Relaxed point defects in Li3MgAl7ZnTe8Sb4 (P1)

Each is one defect in a periodic cell, named by the atoms that it adds and removes. Nearby atoms may have rearranged, and its site needn't be the most stable one. Unless it was free, the lattice is the bulk crystal's, which may come from another functional.

One interstitial Sb atom (Al14Li6Mg2Sb9Te16Zn2, charge +1), loosely relaxed in r2SCAN+rVV10:
49
Lattice="-8.6227 -0.0005 7.1721 8.6242 -0.0066 7.174 2.1654 11.4946 -0.0055" pbc="T T T"
Sb 2.061 5.247 2.443
Te 4.263 8.907 2.505
Te -0.082 8.999 2.521
Te -0.043 1.309 2.747
Al -0.093 6.523 3.339
Al 1.933 2.814 3.419
Al 4.251 6.447 3.368
Li 2.127 10.191 3.41
Zn -1.998 2.757 3.539
Te 6.532 2.592 6.005
Te -6.648 2.699 6.008
Te 2.161 2.853 6.037
Sb -4.348 6.395 6.03
Sb -0.094 6.463 6.039
Sb 4.338 6.392 6.057
Te 2.152 9.944 6.098
Te -2.223 10.175 6.193
Te 6.411 10.217 6.244
Te -2.151 2.679 6.337
Li 0.192 1.111 6.385
Al -6.534 5.205 6.94
Al 6.437 5.035 6.987
Al 2.103 5.306 6.976
Mg -4.512 1.332 7.139
Al -2.2 5.235 7.078
Al -4.394 8.842 7.074
Al 4.305 8.804 7.126
Al -0.045 8.889 7.117
Al 8.591 8.889 7.097
Li 8.565 1.269 7.201
Mg 4.312 1.418 7.163
Sb -1.563 1.033 8.798
Te 1.088 0.795 9.168
Sb 2.052 5.159 9.646
Sb 6.472 5.101 9.679
Sb -2.23 5.185 9.704
Te 4.305 8.752 9.729
Te -0.052 8.951 9.733
Te -4.678 1.381 9.918
Te 4.504 1.444 9.971
Al 2.273 2.693 10.546
Al 4.293 6.288 10.525
Zn -2.419 2.76 10.564
Al -0.092 6.448 10.577
Li 6.358 10.274 10.607
Li 2.21 10.129 10.665
Li -2.264 10.246 10.659
Sb -0.092 6.434 13.25
Te 2.114 10.186 13.383

One interstitial Sb atom (Al14Li6Mg2Sb9Te16Zn2, charge +3), loosely relaxed in r2SCAN+rVV10:
49
Lattice="-8.6227 -0.0005 7.1721 8.6242 -0.0066 7.174 2.1654 11.4946 -0.0055" pbc="T T T"
Sb 2.122 5.103 2.452
Te 0.005 8.9 2.51
Te 4.302 8.906 2.479
Te 0.025 1.268 2.736
Al -0.039 6.416 3.294
Al 4.206 6.465 3.306
Al 2.103 2.63 3.392
Zn -2.043 2.697 3.364
Li 2.153 10.167 3.438
Li -2.161 10.15 3.451
Sb -0.04 6.385 6.023
Sb -4.463 6.542 5.966
Sb 4.452 6.462 5.966
Te -6.512 2.686 6.106
Te -2.208 2.725 6.129
Te 2.21 2.724 6.11
Te 6.564 2.652 6.149
Te 2.128 9.965 6.127
Te -2.152 10.14 6.182
Te 6.478 10.203 6.219
Li 0.013 0.961 6.9
Al -2.377 5.321 6.921
Al 2.298 5.311 6.902
Al 6.501 5.119 6.988
Al -6.518 5.186 6.952
Al -0.021 8.815 7.132
Al 4.333 8.866 7.067
Al 8.654 8.882 7.079
Al -4.397 8.958 7.05
Mg -4.368 1.267 7.209
Mg 4.414 1.323 7.23
Li 8.641 1.306 7.217
Sb -0.119 3.667 8.014
Sb 6.46 5.098 9.641
Sb 2.171 5.169 9.634
Sb -2.189 5.159 9.65
Te -0.048 8.934 9.712
Te 4.287 8.915 9.663
Te 0.025 1.379 9.835
Te -4.327 1.31 9.957
Te 4.363 1.299 9.989
Al -0.023 6.471 10.537
Al 4.392 6.464 10.48
Zn -2.247 2.741 10.724
Al 2.249 2.673 10.655
Li 2.135 10.104 10.651
Li -2.213 10.183 10.679
Sb -0.029 6.437 13.205
Te 2.115 10.266 13.353

One interstitial Sb atom (Al14Li6Mg2Sb9Te16Zn2, charge -1), loosely relaxed in r2SCAN+rVV10:
49
Lattice="-8.6227 -0.0005 7.1721 8.6242 -0.0066 7.174 2.1654 11.4946 -0.0055" pbc="T T T"
Sb 2.128 5.098 2.481
Te 4.317 8.792 2.506
Te 0.039 8.881 2.551
Te 0.004 1.286 2.684
Al -0.035 6.393 3.343
Zn -2.116 2.68 3.448
Al 4.319 6.337 3.358
Al 2.102 2.622 3.455
Li 2.22 10.192 3.545
Te 5.095 10.727 5.837
Sb 7.863 10.784 5.787
Sb -4.281 6.278 6.029
Sb -0.088 6.311 6.021
Sb 4.299 6.48 6.046
Te -2.069 2.54 6.111
Te -6.567 2.628 6.082
Te 2.122 2.805 6.119
Te 6.568 2.92 6.155
Te -2.201 10.109 6.153
Te 1.763 10.09 6.256
Al -2.17 4.989 7.006
Al -6.485 5.119 6.97
Al 2.145 5.254 6.979
Al 6.495 5.34 7.025
Li 0.097 1.202 7.138
Mg -4.328 1.317 7.093
Li 8.507 1.252 7.143
Mg 4.422 1.444 7.119
Al -4.211 8.687 7.102
Al -0.196 8.695 7.105
Al 3.91 8.845 7.115
Al 8.911 8.878 7.13
Sb -2.166 5.052 9.666
Sb 2.129 5.093 9.66
Sb 6.452 5.105 9.667
Te -0.043 8.809 9.675
Te 4.223 8.86 9.701
Te -0.019 1.268 9.855
Te 4.298 1.312 9.881
Te -4.331 1.364 9.853
Al -0.048 6.36 10.541
Al 4.304 6.367 10.518
Li 6.433 10.155 10.537
Al 2.098 2.589 10.583
Li -2.173 10.195 10.607
Zn -2.114 2.67 10.689
Li 2.063 10.186 10.749
Sb 0.058 6.473 13.225
Te 2.48 10.124 13.45

One interstitial Sb atom (Al14Li6Mg2Sb9Te16Zn2, charge -3), relaxed in r2SCAN+rVV10:
49
Lattice="-8.6227 -0.0005 7.1721 8.6242 -0.0066 7.174 2.1654 11.4946 -0.0055" pbc="T T T"
Te -0.145 1.398 2.429
Te 4.322 8.858 2.441
Sb 2.119 4.905 2.535
Te 0.281 8.795 2.711
Zn -2.22 2.741 3.334
Al 4.227 6.386 3.312
Al -0.012 6.305 3.381
Al 2.024 2.323 3.662
Li 2.31 10.429 3.737
Li 6.363 10.322 3.813
Sb 2.217 0.039 5.284
Te -6.541 2.613 5.945
Te -2.046 2.531 5.999
Sb -4.319 6.306 6.012
Sb 4.357 6.789 5.986
Te 6.374 2.729 6.057
Sb -0.221 6.423 6.07
Te -2.324 10.164 6.069
Te 2.09 3.253 6.203
Te 1.644 10.027 6.417
Te 7.07 10.041 6.51
Al 4.354 9.376 6.82
Li 8.499 1.243 6.91
Mg 4.102 1.3 6.884
Al 6.33 5.215 6.949
Li 0.221 1.186 6.962
Mg -4.305 1.335 6.979
Al -6.478 5.043 7.01
Al -2.204 4.959 6.985
Al 2.155 5.696 6.982
Al -4.322 8.753 7.042
Al -0.391 8.781 7.219
Al 8.995 8.62 7.291
Te 4.309 9 9.55
Sb 6.383 5.181 9.618
Sb 2.109 5.276 9.644
Te -4.308 1.364 9.709
Te -0.027 1.368 9.73
Te 4.23 1.369 9.722
Sb -2.211 5.115 9.651
Te -0.193 8.908 9.834
Al 2.09 2.703 10.434
Li 6.576 10.165 10.409
Al 4.294 6.537 10.486
Li 2.115 10.22 10.51
Zn -2.171 2.7 10.576
Al -0.1 6.425 10.586
Sb 0.005 6.275 13.27
Te 2.256 10.028 13.297

One interstitial Sb atom (Al14Li6Mg2Sb9Te16Zn2, charge +2, atomic moments summing to 0.5 μB), loosely relaxed in r2SCAN+rVV10:
49
Lattice="-8.6227 -0.0005 7.1721 8.6242 -0.0066 7.174 2.1654 11.4946 -0.0055" pbc="T T T"
Sb 2.123 5.132 2.457
Te 0.001 8.874 2.52
Te 4.247 8.978 2.504
Te 0.043 1.313 2.689
Al 2.191 2.622 3.305
Al -0.062 6.38 3.314
Zn -2.045 2.714 3.358
Al 4.17 6.537 3.383
Li -2.142 10.176 3.445
Li 2.105 10.234 3.458
Te 2.337 2.662 5.957
Sb -0.055 6.351 6.044
Sb -4.422 6.51 5.993
Sb 4.363 6.46 6.041
Te -6.475 2.685 6.116
Te -2.154 2.712 6.098
Te 6.611 2.666 6.149
Te 2.114 10.014 6.161
Te -2.161 10.104 6.174
Te 6.468 10.172 6.22
Li 0.149 1.06 6.843
Al 2.246 5.177 6.916
Al 6.468 5.138 6.98
Al -6.512 5.2 6.96
Al -2.362 5.259 7.025
Mg -4.299 1.254 7.13
Al -0.017 8.793 7.124
Al -4.402 8.926 7.078
Al 4.3 8.871 7.107
Al 8.646 8.859 7.087
Mg 4.454 1.319 7.18
Li 8.672 1.291 7.187
Sb -0.085 3.662 8.04
Sb 6.42 5.115 9.634
Sb -2.329 5.203 9.716
Sb 2.154 5.177 9.658
Te -0.055 8.902 9.708
Te 4.281 8.957 9.701
Te -4.264 1.271 9.865
Te 0.009 1.393 9.864
Te 4.358 1.313 9.95
Al -0.094 6.427 10.528
Al 4.364 6.49 10.505
Li 2.102 10.131 10.647
Al 2.24 2.678 10.66
Zn -2.259 2.776 10.72
Li -2.211 10.176 10.667
Sb -0.038 6.424 13.204
Te 2.111 10.235 13.358

One interstitial Sb atom (Al14Li6Mg2Sb9Te16Zn2, charge -2, atomic moments summing to 0.4 μB), relaxed in r2SCAN+rVV10:
49
Lattice="-8.6227 -0.0005 7.1721 8.6242 -0.0066 7.174 2.1654 11.4946 -0.0055" pbc="T T T"
Sb 2.126 5.114 2.483
Te 4.368 8.788 2.548
Te 0.069 8.923 2.517
Te 0.009 1.294 2.625
Al -0.033 6.438 3.339
Al 2.1 2.627 3.438
Zn -2.101 2.679 3.438
Al 4.33 6.333 3.377
Li 2.283 10.224 3.599
Sb 8.111 10.987 5.711
Te 4.989 10.81 5.861
Sb -4.263 6.214 6.042
Sb -0.117 6.28 6.024
Te -2.033 2.437 6.105
Te -6.611 2.604 6.087
Te 2.128 2.835 6.099
Sb 4.292 6.525 6.063
Te -2.215 10.071 6.142
Te 6.538 2.975 6.163
Te 1.677 10.009 6.265
Li 8.377 1.144 7.047
Al -2.164 4.893 6.991
Al -6.505 5.113 6.968
Al 2.145 5.276 6.979
Al 6.49 5.39 7.03
Li 0.21 1.08 7.073
Mg -4.35 1.283 7.077
Mg 4.406 1.389 7.075
Al -4.144 8.605 7.149
Al -0.275 8.642 7.139
Al 3.875 8.905 7.109
Al 8.927 8.987 7.067
Sb -2.169 5.031 9.657
Sb 2.128 5.107 9.669
Sb 6.453 5.129 9.676
Te -0.089 8.805 9.701
Te 4.173 8.887 9.714
Te 0.002 1.282 9.813
Te -4.334 1.358 9.843
Te 4.305 1.322 9.859
Al 4.3 6.393 10.532
Li 6.432 10.145 10.509
Al 2.107 2.594 10.583
Al -0.064 6.356 10.56
Zn -2.104 2.657 10.703
Li -2.167 10.212 10.778
Li 1.976 10.235 10.822
Sb 0.057 6.525 13.243
Te 2.582 10.047 13.459

One interstitial Mg atom (Al14Li6Mg3Sb8Te16Zn2, charge +1, atomic moments summing to 0.3 μB), relaxed in r2SCAN+rVV10:
49
Lattice="-8.6227 -0.0005 7.1721 8.6242 -0.0066 7.174 2.1654 11.4946 -0.0055" pbc="T T T"
Sb 2.135 5.137 2.467
Te -0.011 8.93 2.5
Te 4.284 8.918 2.505
Te 0.024 1.318 2.701
Al -0.042 6.437 3.312
Al 4.28 6.443 3.33
Al 2.13 2.648 3.403
Zn -2.067 2.718 3.447
Li -2.18 10.195 3.446
Li 2.145 10.218 3.431
Sb -0.057 6.397 6.02
Sb 4.353 6.411 6.011
Sb -4.37 6.483 6.016
Te -6.517 2.696 6.085
Te 2.118 2.695 6.094
Te 6.559 2.652 6.119
Te 2.135 10.012 6.136
Te -2.095 2.68 6.151
Te -2.173 10.171 6.195
Te 6.453 10.184 6.2
Li 0.024 1.01 6.969
Al 6.464 5.121 6.993
Al -6.494 5.201 6.96
Al -2.265 5.217 6.964
Al 2.168 5.241 6.956
Mg -4.315 1.344 7.143
Mg 4.356 1.363 7.144
Al -0.023 8.822 7.096
Al 4.304 8.832 7.081
Al -4.379 8.91 7.079
Al 8.637 8.874 7.073
Li 8.638 1.297 7.185
Mg -0.071 3.625 8.146
Sb -2.184 5.147 9.646
Sb 2.157 5.16 9.639
Sb 6.457 5.109 9.65
Te -0.023 8.932 9.695
Te 4.284 8.911 9.676
Te 0.033 1.345 9.798
Te -4.306 1.327 9.905
Te 4.354 1.329 9.917
Al -0.033 6.447 10.518
Al 4.347 6.436 10.511
Al 2.204 2.658 10.611
Li -2.197 10.201 10.633
Li 2.146 10.196 10.636
Zn -2.167 2.727 10.664
Sb -0.039 6.425 13.208
Te 2.127 10.221 13.363

One interstitial Al atom (Al15Li6Mg2Sb8Te16Zn2, charge +3), relaxed in r2SCAN+rVV10:
49
Lattice="-8.6227 -0.0005 7.1721 8.6242 -0.0066 7.174 2.1654 11.4946 -0.0055" pbc="T T T"
Sb 2.07 5.125 2.542
Te 4.342 8.837 2.576
Te -0.069 8.919 2.596
Te -0.112 1.365 2.718
Li 2.172 10.259 3.233
Al 4.259 6.346 3.394
Al -0.084 6.421 3.403
Al 2.003 2.642 3.472
Zn -2.209 2.744 3.522
Li -2.196 10.248 3.549
Te 2.13 10.142 6.02
Te -6.605 2.687 6.144
Te 2.031 2.682 6.135
Sb 4.276 6.347 6.09
Sb -4.362 6.378 6.091
Sb -0.084 6.404 6.102
Sb 8.544 6.385 6.103
Te 6.479 2.638 6.183
Te -2.186 2.678 6.161
Te -2.171 10.202 6.289
Te 6.406 10.187 6.297
Li -0.103 1.356 7.043
Al -2.219 5.121 7.049
Al -6.532 5.181 7.048
Al 2.083 5.164 7.006
Al 4.254 8.801 7
Al 0.008 8.863 7.033
Al 6.411 5.099 7.062
Mg -4.374 1.425 7.2
Mg 4.253 1.419 7.191
Li 8.569 1.378 7.24
Al -4.242 8.767 7.166
Al 8.485 8.775 7.191
Li 2.424 10.522 8.487
Sb -2.197 5.102 9.701
Sb 2.045 5.051 9.679
Sb 6.403 5.14 9.707
Te 4.213 8.896 9.806
Te 0.024 8.969 9.795
Te 4.258 1.319 9.948
Te -0.119 1.181 10.005
Te -4.44 1.339 9.953
Al 4.216 6.274 10.599
Al -0.065 6.352 10.611
Al 2.118 2.58 10.693
Li -2.235 10.262 10.729
Zn -2.365 2.739 10.761
Al 2.114 10.158 11.016
Te 2.126 10.153 13.602

One interstitial Al atom (Al15Li6Mg2Sb8Te16Zn2, charge +2, atomic moments summing to 0.5 μB), relaxed in r2SCAN+rVV10:
49
Lattice="-8.6227 -0.0005 7.1721 8.6242 -0.0066 7.174 2.1654 11.4946 -0.0055" pbc="T T T"
Sb 2.089 5.116 2.5
Te 4.355 8.819 2.636
Te -0.093 8.884 2.653
Te -0.086 1.363 2.767
Li 2.161 10.228 3.271
Al 4.282 6.316 3.382
Al -0.086 6.37 3.37
Al 2.034 2.647 3.481
Zn -2.198 2.735 3.529
Li -2.254 10.232 3.5
Sb -0.077 6.359 6.049
Te -6.581 2.715 6.112
Te 2.029 2.675 6.147
Sb -4.359 6.442 6.067
Sb 4.268 6.367 6.062
Te 2.108 10.154 6.061
Te -2.167 2.671 6.169
Te 6.481 2.681 6.15
Te -2.233 10.218 6.235
Te 6.455 10.204 6.258
Al -2.23 5.135 7.025
Al 6.419 5.146 7.026
Al -6.518 5.207 7
Al 2.095 5.167 7.004
Al -0.071 8.822 6.959
Al 4.277 8.828 6.985
Li -0.089 1.327 7.163
Mg -4.373 1.417 7.184
Mg 4.276 1.42 7.169
Al -4.285 8.818 7.221
Al 8.534 8.829 7.237
Li 8.573 1.54 7.302
Li 2.144 10.324 8.618
Te -0.041 8.911 9.642
Sb -2.181 5.075 9.679
Sb 2.062 5.068 9.679
Sb 6.394 5.112 9.678
Te 4.233 8.874 9.68
Te -4.417 1.334 9.941
Te 4.27 1.316 9.93
Te -0.08 1.14 10.036
Al 4.239 6.33 10.556
Al -0.069 6.38 10.562
Al 2.11 2.578 10.65
Zn -2.267 2.69 10.7
Li -2.176 10.242 10.689
Al 2.094 10.036 11.237
Sb -0.059 6.449 13.248
Te 2.136 10.31 13.908

Te in place of one Li atom (Al14Li5Mg2Sb8Te17Zn2, charge +3), relaxed in r2SCAN+rVV10:
48
Lattice="-8.6227 -0.0005 7.1721 8.6242 -0.0066 7.174 2.1654 11.4946 -0.0055" pbc="T T T"
Te -0.017 1.365 2.412
Sb 2.139 5.193 2.506
Te -0.034 8.92 2.563
Te 4.259 8.9 2.563
Al 2.184 2.676 3.291
Al 4.351 6.409 3.33
Zn -2.195 2.727 3.384
Al -0.038 6.442 3.39
Li -2.231 10.156 3.457
Li 2.122 10.234 3.455
Te 2.003 2.612 5.98
Sb -4.263 6.42 5.991
Sb -0.005 6.422 6.047
Sb 4.285 6.415 6.005
Te -1.964 2.601 6.051
Te 6.149 2.839 6.121
Te -6.124 2.917 6.105
Te -2.152 10.134 6.18
Te 6.44 10.103 6.172
Te 2.137 10.284 6.227
Al -2.136 5.093 6.929
Al 2.142 5.122 6.894
Al -6.469 5.398 7.043
Al 6.444 5.309 7.09
Al 0.054 8.864 7.073
Al 4.214 8.858 7.055
Mg -4.083 1.234 7.169
Mg 4.107 1.199 7.181
Al -4.224 8.799 7.168
Al 8.515 8.768 7.164
Li 0.005 1.27 7.462
Sb -2.174 5.122 9.584
Sb 2.14 5.137 9.578
Sb 6.463 5.143 9.705
Te -0.031 8.905 9.67
Te 4.284 8.877 9.652
Te -4.302 1.277 9.904
Te 4.289 1.282 9.921
Te -0.001 1.328 10.374
Al -0.04 6.41 10.431
Al 4.29 6.414 10.475
Al 2.214 2.72 10.592
Zn -2.222 2.776 10.59
Li -2.187 10.149 10.617
Li 2.144 10.102 10.58
Sb -0.039 6.394 13.142
Te 2.134 9.823 13.311
Te 0.006 1.373 13.791

Te in place of one Li atom (Al14Li5Mg2Sb8Te17Zn2, charge -1), loosely relaxed in r2SCAN+rVV10:
48
Lattice="-8.6227 -0.0005 7.1721 8.6242 -0.0066 7.174 2.1654 11.4946 -0.0055" pbc="T T T"
Sb 2.009 5.013 2.522
Te 4.174 8.672 2.513
Te -0.043 8.935 2.564
Te -0.25 1.276 2.693
Al 2.015 2.385 3.335
Al 4.294 6.192 3.333
Al -0.052 6.448 3.362
Zn -2.213 2.745 3.482
Li 2.161 10.2 3.492
Te 2.134 2.571 6.017
Sb 4.341 6.321 6.032
Te -6.492 2.621 6.08
Te -2.158 2.571 6.11
Sb -4.288 6.314 6.063
Sb -0.004 6.345 6.058
Te -2.142 10.031 6.146
Te 6.493 10.037 6.129
Te 6.629 2.599 6.216
Te 2.169 10.089 6.229
Al 2.173 5.074 6.933
Mg 4.351 1.229 7.028
Al -2.131 5.033 7.016
Al -6.465 5.11 7.02
Al 6.493 5.094 7.013
Li -0.004 1.25 7.081
Al -4.343 8.756 7.096
Al 4.322 8.781 7.075
Al 8.645 8.818 7.136
Mg -4.355 1.182 7.245
Li 8.719 1.184 7.224
Al 0.042 8.78 7.159
Sb 2.142 5.105 9.634
Te -3.92 2.581 9.684
Sb 6.458 5.127 9.67
Sb -1.988 5.21 9.684
Te 4.209 8.833 9.693
Te -0.201 9.018 9.736
Te -5.269 0.103 9.823
Te 0.126 1.244 9.8
Te 4.299 1.335 9.82
Al 4.315 6.355 10.531
Al 0.092 6.576 10.542
Al 2.163 2.613 10.593
Li 6.361 10.196 10.571
Li 2.059 10.167 10.65
Zn -1.595 2.85 10.83
Sb 0.021 6.381 13.237
Te 2.17 10.106 13.393

Te in place of one Li atom (Al14Li5Mg2Sb8Te17Zn2, charge -3), loosely relaxed in r2SCAN+rVV10:
48
Lattice="-8.6227 -0.0005 7.1721 8.6242 -0.0066 7.174 2.1654 11.4946 -0.0055" pbc="T T T"
Sb 2.199 5.168 2.447
Te 0.139 8.987 2.43
Te 4.411 8.71 2.542
Te -0.211 1.638 2.984
Li 2.427 10.473 2.963
Al 0.032 6.468 3.287
Li -2.054 10.323 3.343
Al 4.411 6.3 3.403
Al 2.046 2.724 3.503
Zn -2.282 2.934 3.84
Te -6.623 3.027 5.995
Sb -0.042 6.318 5.992
Te 2.246 10.059 6.018
Te -1.972 10.169 6.05
Sb 4.379 6.294 6.09
Sb -4.144 6.549 6.134
Te 2.095 2.739 6.195
Sb 8.369 6.284 6.155
Te 6.431 10.206 6.159
Te 6.727 2.388 6.283
Te -2.442 2.564 6.411
Al -6.435 5.439 6.896
Al 0.079 8.808 6.906
Li -0.115 1.243 6.981
Al 2.143 5.251 7.032
Al 4.33 8.793 7.015
Al 8.519 8.765 7.007
Al -4.356 9.094 7.03
Mg 4.345 1.403 7.136
Al 6.391 4.824 7.109
Al -2.174 5.06 7.111
Mg -4.888 1.183 7.268
Te -5.223 11.437 7.515
Te -0.009 8.977 9.502
Te 4.372 8.993 9.614
Te 0.023 1.458 9.744
Sb 6.437 5.195 9.748
Sb 2.165 5.302 9.706
Sb -2.014 5.108 9.77
Te 4.288 1.501 9.912
Te -4.342 1.459 10.019
Li 2.164 10.383 10.36
Li -2.192 10.263 10.537
Al 2.097 2.794 10.591
Al 4.353 6.544 10.615
Al 0.025 6.594 10.663
Zn -2.08 2.72 10.825
Te 1.92 9.025 12.628

Te in place of one Li atom (Al14Li5Mg2Sb8Te17Zn2, charge +2, atomic moments summing to 0.6 μB), relaxed in r2SCAN+rVV10:
48
Lattice="-8.6227 -0.0005 7.1721 8.6242 -0.0066 7.174 2.1654 11.4946 -0.0055" pbc="T T T"
Sb 2.182 5.204 2.419
Te 0.002 8.922 2.502
Te 4.321 8.917 2.519
Te 0.014 1.374 2.954
Al 0.009 6.437 3.34
Al 4.363 6.425 3.319
Al 2.305 2.757 3.366
Li -2.167 10.212 3.446
Zn -2.274 2.795 3.533
Li 2.164 10.125 3.509
Te 2.069 2.686 6.009
Te 6.282 2.809 5.978
Sb -4.268 6.404 5.971
Sb 0.012 6.435 6.023
Sb 4.32 6.423 6.004
Te -6.651 2.682 6.113
Te -2.104 2.672 6.143
Te 6.479 10.142 6.168
Te -2.107 10.182 6.187
Te 2.18 10.208 6.214
Al -6.423 5.173 6.917
Al 2.163 5.179 6.948
Mg -4.375 1.401 7.049
Al -2.13 5.161 6.964
Al 6.488 5.25 7.025
Al -4.172 8.795 7.116
Al 8.588 8.766 7.09
Al 0.067 8.87 7.082
Al 4.286 8.857 7.074
Li -0.009 1.295 7.156
Mg 4.221 1.29 7.163
Te 7.695 0.811 7.56
Sb 2.181 5.134 9.623
Sb -2.132 5.153 9.622
Sb 6.504 5.132 9.654
Te 0.019 8.921 9.685
Te 4.323 8.903 9.675
Te -4.271 1.322 9.827
Te 0.063 1.34 9.833
Te 4.285 1.345 9.916
Zn -2.054 2.703 10.411
Al 0.013 6.428 10.461
Al 4.347 6.422 10.46
Li 2.181 10.266 10.512
Al 2.132 2.687 10.646
Li -2.144 10.207 10.599
Sb 0.022 6.377 13.151
Te 2.206 9.914 13.269

Te in place of one Li atom (Al14Li5Mg2Sb8Te17Zn2, charge -2, atomic moments summing to 0.5 μB), loosely relaxed in r2SCAN+rVV10:
48
Lattice="-8.6227 -0.0005 7.1721 8.6242 -0.0066 7.174 2.1654 11.4946 -0.0055" pbc="T T T"
Sb 2.199 5.195 2.449
Te 0.109 8.978 2.456
Te 4.436 8.752 2.624
Te -0.122 1.619 2.918
Li 2.367 10.42 3.061
Al 0.024 6.466 3.308
Al 4.406 6.311 3.412
Li -2.077 10.302 3.383
Al 2.095 2.749 3.499
Zn -2.256 2.894 3.746
Sb -0.033 6.33 6.01
Sb 4.388 6.325 6.09
Sb 8.439 6.333 6.099
Sb -4.149 6.558 6.119
Te 2.217 10.082 6.063
Te -1.989 10.162 6.114
Te 6.689 2.438 6.232
Te 2.087 2.739 6.174
Te 6.417 10.232 6.189
Te -2.423 2.557 6.327
Al -6.414 5.429 6.909
Li -0.114 1.26 6.999
Al 2.162 5.242 7.018
Al 0.087 8.802 6.97
Al 4.315 8.816 7.031
Al 8.49 8.791 7.034
Mg 4.337 1.431 7.143
Al 6.434 4.886 7.064
Al -2.178 5.046 7.052
Mg -4.894 1.213 7.193
Al -4.263 9.055 7.162
Te -5.384 11.392 7.503
Te 0.005 8.923 9.57
Te 4.372 8.979 9.631
Te 0.031 1.447 9.738
Sb -2.08 5.064 9.711
Sb 6.454 5.186 9.717
Sb 2.178 5.277 9.689
Te -4.364 1.42 9.947
Te 4.294 1.461 9.914
Li 2.168 10.369 10.332
Al 2.112 2.776 10.583
Al -0.032 6.483 10.578
Al 4.362 6.53 10.595
Li -2.135 10.265 10.589
Zn -2.095 2.684 10.769
Te 1.948 9.249 12.746
Te 1.969 3.015 13.172

Te in place of one Mg atom (Al14Li6MgSb8Te17Zn2, charge +2), relaxed in r2SCAN+rVV10:
48
Lattice="-8.6227 -0.0005 7.1721 8.6242 -0.0066 7.174 2.1654 11.4946 -0.0055" pbc="T T T"
Sb 2.133 5.155 2.447
Te 0.003 8.932 2.537
Te 4.28 8.89 2.497
Te 0.037 1.284 2.679
Al 2.108 2.674 3.349
Al -0.021 6.448 3.332
Al 4.321 6.409 3.284
Zn -1.962 2.777 3.434
Li 2.173 10.195 3.486
Sb -4.295 6.415 6.035
Sb -0.062 6.44 6.017
Sb 4.3 6.399 5.978
Te -6.513 2.647 6.062
Te -2.107 2.641 6.08
Te 1.848 2.805 6.065
Te 6.678 2.769 6.107
Te 6.467 9.85 6.123
Te -2.177 10.198 6.179
Te 2.146 10.157 6.197
Al -6.447 5.155 6.939
Te 4.312 1.418 7.018
Al -2.174 5.12 6.972
Al 2.12 5.297 6.991
Al 6.45 5.271 7.034
Al 4.199 8.794 7.118
Al 8.712 8.766 7.127
Al -4.345 8.857 7.07
Al -0.003 8.875 7.07
Li -0.099 1.182 7.214
Li 8.678 1.182 7.182
Mg -4.293 1.345 7.179
Sb -2.162 5.117 9.632
Sb 2.136 5.171 9.65
Sb 6.468 5.153 9.663
Te -0.013 8.923 9.675
Te 4.261 8.876 9.705
Te -0.007 1.282 9.886
Te 4.35 1.429 9.925
Te -4.32 1.335 9.97
Zn -2.114 2.706 10.532
Al -0.053 6.443 10.477
Al 4.321 6.402 10.537
Al 2.033 2.701 10.573
Li -2.196 10.174 10.56
Li 6.423 10.175 10.574
Li 2.136 10.183 10.668
Sb 0.012 6.366 13.165
Te 2.135 10.135 13.376

Sb in place of one Li atom (Al14Li5Mg2Sb9Te16Zn2, charge -2), loosely relaxed in r2SCAN+rVV10:
48
Lattice="-8.6227 -0.0005 7.1721 8.6242 -0.0066 7.174 2.1654 11.4946 -0.0055" pbc="T T T"
Li 0.141 1.192 0.084
Sb 2.002 4.944 2.482
Te 4.236 8.646 2.502
Te -0.019 8.911 2.546
Te -0.382 1.241 2.692
Al 1.945 2.266 3.274
Al 4.298 6.125 3.264
Al -0.036 6.413 3.328
Li 2.21 10.18 3.433
Zn -2.305 2.74 3.485
Te -6.501 2.636 6.019
Te 2.101 2.589 5.979
Sb -4.275 6.321 6.044
Sb -0.008 6.344 6.03
Sb 4.342 6.299 5.977
Te -2.227 2.558 6.106
Te -2.131 10.022 6.09
Te 6.512 10.033 6.097
Te 6.66 2.589 6.179
Te 2.187 10.082 6.176
Mg 4.338 1.258 6.929
Al 2.168 5.075 6.907
Li -0.03 1.263 7.035
Al -2.129 5.021 7.017
Al -6.463 5.11 6.984
Al 6.498 5.082 6.974
Al 4.338 8.763 7.018
Al -4.316 8.763 7.093
Al 0.05 8.791 7.116
Al 8.655 8.815 7.122
Mg -4.438 1.156 7.311
Sb 2.139 5.141 9.604
Sb 6.456 5.115 9.64
Te 4.234 8.831 9.644
Te 4.238 1.349 9.738
Te -3.924 2.638 9.684
Sb -1.912 5.269 9.67
Te -0.158 9.113 9.695
Sb -5.249 0.127 9.85
Te 0.103 1.249 9.753
Al 2.121 2.636 10.536
Al 4.327 6.356 10.508
Al 0.118 6.672 10.502
Li 6.383 10.208 10.523
Li 2.119 10.194 10.64
Zn -1.609 2.889 10.771
Sb 0.027 6.394 13.202
Te 2.188 10.108 13.384

Sb in place of one Li atom (Al14Li5Mg2Sb9Te16Zn2, charge -4), loosely relaxed in r2SCAN+rVV10:
48
Lattice="-8.6227 -0.0005 7.1721 8.6242 -0.0066 7.174 2.1654 11.4946 -0.0055" pbc="T T T"
Sb 2.155 4.873 2.34
Al 1.88 2.082 2.385
Te 0.074 8.829 2.461
Te 4.253 8.664 2.629
Li 2.248 10.464 2.794
Al 0.075 6.284 3.288
Al 4.294 6.167 3.376
Li -2.054 10.217 3.432
Zn -2.334 2.851 3.744
Te -0.176 1.415 3.841
Sb 0.007 6.282 6.011
Sb 4.388 6.354 6.058
Sb 8.436 6.372 6.118
Te -1.925 10.21 6.142
Te 2.321 2.853 6.191
Sb -4.138 6.795 6.186
Te 2.225 10.031 6.189
Te 6.419 10.275 6.218
Te 6.807 2.475 6.31
Te -2.515 2.719 6.385
Li -0.013 1.513 6.805
Al -6.374 5.537 6.87
Al 0.093 8.747 6.988
Al 8.503 8.826 7.018
Al 6.421 4.923 7.051
Al -2.223 5.181 7.091
Al 2.219 5.233 7.069
Al 4.349 8.807 7.054
Mg -4.827 1.268 7.214
Mg 4.41 1.505 7.183
Al -4.369 9.407 7.225
Sb -7.511 0.348 7.621
Te -0.073 8.88 9.598
Te 0.047 1.435 9.658
Sb 6.427 5.136 9.72
Sb 2.193 5.318 9.716
Te 4.382 8.941 9.659
Sb -2.086 5.038 9.752
Te 4.289 1.374 9.937
Te -4.206 1.308 9.993
Li 2.127 10.323 10.289
Al 2.123 2.781 10.469
Al -0.045 6.461 10.619
Li -2.267 10.164 10.591
Al 4.38 6.517 10.688
Zn -2.032 2.642 10.82
Te 1.947 9.462 12.822
Te 2.101 3.151 13.022
